Relaxed surfaces of LaSrTeP (R3m)

Miller indices refer to the conventional cell with roughly a = 4.4 Å, c = 22.7 Å. A slab's termination, or an adsorbate's site, needn't be the most stable one. Unless it was free, the lattice is the bulk crystal's, which may come from another functional.

A (11-20) slab (4 La, 4 P, 4 Sr and 4 Te atoms), relaxed in RPBE:
16
Lattice="7.817 0 0 2.6057 7.5889 0 0 0 22.4098" pbc="T T F"
Te 7.871 5.517 7.629
P 2.515 1.441 8.009
Sr 5.126 3.299 7.978
La 2.714 7.553 8.076
Sr 1.246 3.363 9.942
La 6.558 7.543 9.905
P 6.521 1.495 9.987
Te 3.929 5.456 10.082
Te 7.838 5.456 12.328
P 2.613 1.495 12.423
Sr 5.154 3.363 12.468
La 2.649 7.543 12.505
La 6.623 7.553 14.334
P 6.423 1.441 14.401
Sr 1.218 3.299 14.432
Te 3.962 5.517 14.781

A (11-20) slab with H added as an adsorbate (1 H, 4 La, 4 P, 4 Sr and 4 Te atoms), relaxed in RPBE with the first 8 atoms held:
17
Lattice="7.817 0 0 2.6057 7.5889 0 0 0 22.4098" pbc="T T F"
Te 7.871 5.517 6.379
Sr 5.126 3.299 6.728
P 2.515 1.441 6.759
La 2.714 7.553 6.826
P 6.521 1.495 8.737
Sr 1.246 3.363 8.692
La 6.558 7.543 8.655
Te 3.929 5.456 8.832
La 0.033 0.005 11.114
P 2.618 1.493 11.15
Sr 5.175 3.33 11.112
Te 7.863 5.456 11.072
La 6.505 7.462 13.017
Sr 1.326 3.327 13.139
P 6.467 1.499 13.315
Te 3.914 5.541 13.472
H 6.082 2.873 13.608

A (11-20) slab with H added as an adsorbate (1 H, 4 La, 4 P, 4 Sr and 4 Te atoms, net moment 0.8 μB), relaxed in RPBE with the first 8 atoms held:
17
Lattice="7.817 0 0 2.6057 7.5889 0 0 0 22.4098" pbc="T T F"
Te 7.871 5.517 6.379
Sr 5.126 3.299 6.728
P 2.515 1.441 6.759
La 2.714 7.553 6.826
P 6.521 1.495 8.737
Sr 1.246 3.363 8.692
La 6.558 7.543 8.655
Te 3.929 5.456 8.832
P 2.612 1.491 11.032
Te 7.819 5.455 11.133
La 2.61 7.541 11.141
Sr 5.159 3.42 11.209
P 6.463 1.502 13.136
La 3.808 0.123 13.198
Sr 1.351 3.2 13.353
Te 3.842 5.629 13.467
H 2.688 1.637 14.451

A (11-20) slab with H added as an adsorbate (1 H, 4 La, 4 P, 4 Sr and 4 Te atoms, net moment 1 μB), relaxed in RPBE with the first 8 atoms held:
17
Lattice="7.817 0 0 2.6057 7.5889 0 0 0 22.4098" pbc="T T F"
Te 7.871 5.517 6.379
Sr 5.126 3.299 6.728
P 2.515 1.441 6.759
La 2.714 7.553 6.826
P 6.521 1.495 8.737
Sr 1.246 3.363 8.692
La 6.558 7.543 8.655
Te 3.929 5.456 8.832
P 2.621 1.512 10.877
Sr 5.192 3.326 11.098
Te 7.839 5.474 11.109
La 2.694 7.53 11.452
La 3.783 0.004 13.045
P 6.271 1.459 13.183
Sr 1.22 3.192 13.182
H 1.616 0.84 13.393
Te 3.946 5.254 13.524
